Relaxed structures: P-3m1 MgCl2(0001) on R-3m Sb2Te2Se(0001)

4 cells of MgCl2(0001) on 3 of Sb2Te2Se(0001), with [2-1-10] along [10-10]; the film is strained by +0.6% and +0.6% in the plane and −0.2% along its normal. The learned potential PET-MAD placed the film on the substrate, for up to three pairs of terminations. DFT then relaxed up to 6 Å on each side of the interface, with the rest of the substrate held and the rest of the film rigid, and the same atoms of each slab alone.

The interface (32 Cl, 16 Mg, 18 Sb, 9 Se and 18 Te atoms), relaxed in r2SCAN+rVV10:
93
Lattice="0 7.273 0 -6.2986 -3.6365 0 0 0 64" pbc="T T F"
Te -4.194 -0.001 6.502
Te -6.294 3.635 6.502
Te -2.095 3.635 6.502
Sb -6.295 1.214 8.226
Sb -2.096 1.213 8.226
Sb -4.195 4.85 8.226
Se -6.293 -1.21 10.022
Se -4.193 2.427 10.022
Se -2.094 6.063 10.022
Sb -4.199 0 11.816
Sb 0 0 11.816
Sb -2.099 3.636 11.816
Te -4.199 -2.424 13.55
Te -2.099 1.212 13.55
Te 0 4.849 13.55
Te -2.099 -1.212 16.659
Te -4.199 2.424 16.659
Te 0 2.424 16.659
Sb -4.199 0 18.393
Sb 0 0 18.393
Sb -2.099 3.636 18.393
Se -4.199 -2.424 20.175
Se -2.099 1.212 20.175
Se 0 4.849 20.175
Sb -2.099 -1.212 21.956
Sb -4.199 2.424 21.956
Sb 0 2.424 21.956
Te -4.199 0 23.691
Te 0 0 23.691
Te -2.099 3.636 23.691
Te -4.199 -2.424 26.8
Te -2.099 1.212 26.8
Te 0 4.849 26.8
Sb -2.099 -1.212 28.534
Sb -4.199 2.424 28.534
Sb 0 2.424 28.534
Se -6.296 -3.636 30.314
Se -4.203 -0.004 30.314
Se -2.102 3.638 30.325
Sb -2.105 1.212 32.099
Sb -4.201 4.846 32.103
Sb -0.006 4.849 32.101
Te -4.191 2.421 33.827
Te -0.016 2.428 33.818
Te -2.1 6.056 33.829
Cl -5.447 -1.573 37.386
Cl -2.313 0.268 37.367
Cl -5.482 2.069 37.372
Cl -2.311 3.888 37.354
Mg -3.356 -1.564 38.729
Mg -0.216 0.254 38.737
Mg -3.368 2.076 38.721
Mg -0.216 3.887 38.73
Cl -4.411 0.257 40.091
Cl -1.267 2.075 40.093
Cl -4.409 3.886 40.094
Cl -1.268 5.708 40.096
Cl -5.464 -1.566 43.172
Cl -2.315 0.252 43.172
Cl -5.464 2.071 43.172
Cl -2.315 3.889 43.172
Mg -3.365 -1.566 44.531
Mg -0.215 0.252 44.531
Mg -3.365 2.07 44.531
Mg -0.215 3.888 44.531
Cl -4.415 0.251 45.888
Cl -1.266 2.07 45.888
Cl -4.415 3.888 45.888
Cl -1.266 5.706 45.888
Cl -5.464 -1.566 49.004
Cl -2.315 0.252 49.004
Cl -5.464 2.071 49.004
Cl -2.315 3.889 49.004
Mg -3.365 -1.566 50.363
Mg -0.215 0.252 50.363
Mg -3.365 2.07 50.363
Mg -0.215 3.888 50.363
Cl -4.415 0.251 51.72
Cl -1.266 2.07 51.72
Cl -4.415 3.888 51.72
Cl -1.266 5.706 51.72
Cl -5.469 -1.568 54.81
Cl -2.32 0.25 54.81
Cl -5.469 2.068 54.81
Cl -2.32 3.887 54.81
Mg -3.371 -1.569 56.166
Mg -0.222 0.249 56.166
Mg -3.371 2.068 56.166
Mg -0.222 3.886 56.166
Cl -4.418 0.25 57.535
Cl -1.269 2.068 57.535
Cl -4.418 3.886 57.535
Cl -1.269 5.705 57.535

The strained slab of P-3m1 MgCl2(0001) alone (32 Cl and 16 Mg atoms), relaxed in r2SCAN+rVV10:
48
Lattice="0 7.273 0 -6.2986 -3.6365 0 0 0 33.6" pbc="T T F"
Cl -5.467 -1.564 6.718
Cl -2.315 0.254 6.72
Cl -5.463 2.072 6.719
Cl -2.317 3.891 6.719
Mg -3.363 -1.56 8.089
Mg -0.216 0.257 8.085
Mg -3.365 2.075 8.086
Mg -0.219 3.894 8.086
Cl -4.415 0.256 9.445
Cl -1.264 2.075 9.444
Cl -4.415 3.889 9.442
Cl -1.264 5.711 9.445
Cl -5.463 -1.568 12.518
Cl -2.314 0.25 12.518
Cl -5.463 2.069 12.518
Cl -2.314 3.887 12.518
Mg -3.364 -1.568 13.877
Mg -0.214 0.25 13.877
Mg -3.364 2.068 13.877
Mg -0.214 3.886 13.877
Cl -4.414 0.25 15.234
Cl -1.264 2.068 15.234
Cl -4.414 3.886 15.234
Cl -1.264 5.704 15.234
Cl -5.463 -1.568 18.35
Cl -2.314 0.25 18.35
Cl -5.463 2.069 18.35
Cl -2.314 3.887 18.35
Mg -3.364 -1.568 19.709
Mg -0.214 0.25 19.709
Mg -3.364 2.068 19.709
Mg -0.214 3.886 19.709
Cl -4.414 0.25 21.066
Cl -1.264 2.068 21.066
Cl -4.414 3.886 21.066
Cl -1.264 5.704 21.066
Cl -5.468 -1.57 24.156
Cl -2.319 0.248 24.156
Cl -5.468 2.066 24.156
Cl -2.319 3.885 24.156
Mg -3.37 -1.571 25.513
Mg -0.221 0.247 25.513
Mg -3.37 2.066 25.513
Mg -0.221 3.884 25.513
Cl -4.417 0.248 26.882
Cl -1.268 2.066 26.882
Cl -4.417 3.885 26.882
Cl -1.268 5.703 26.882
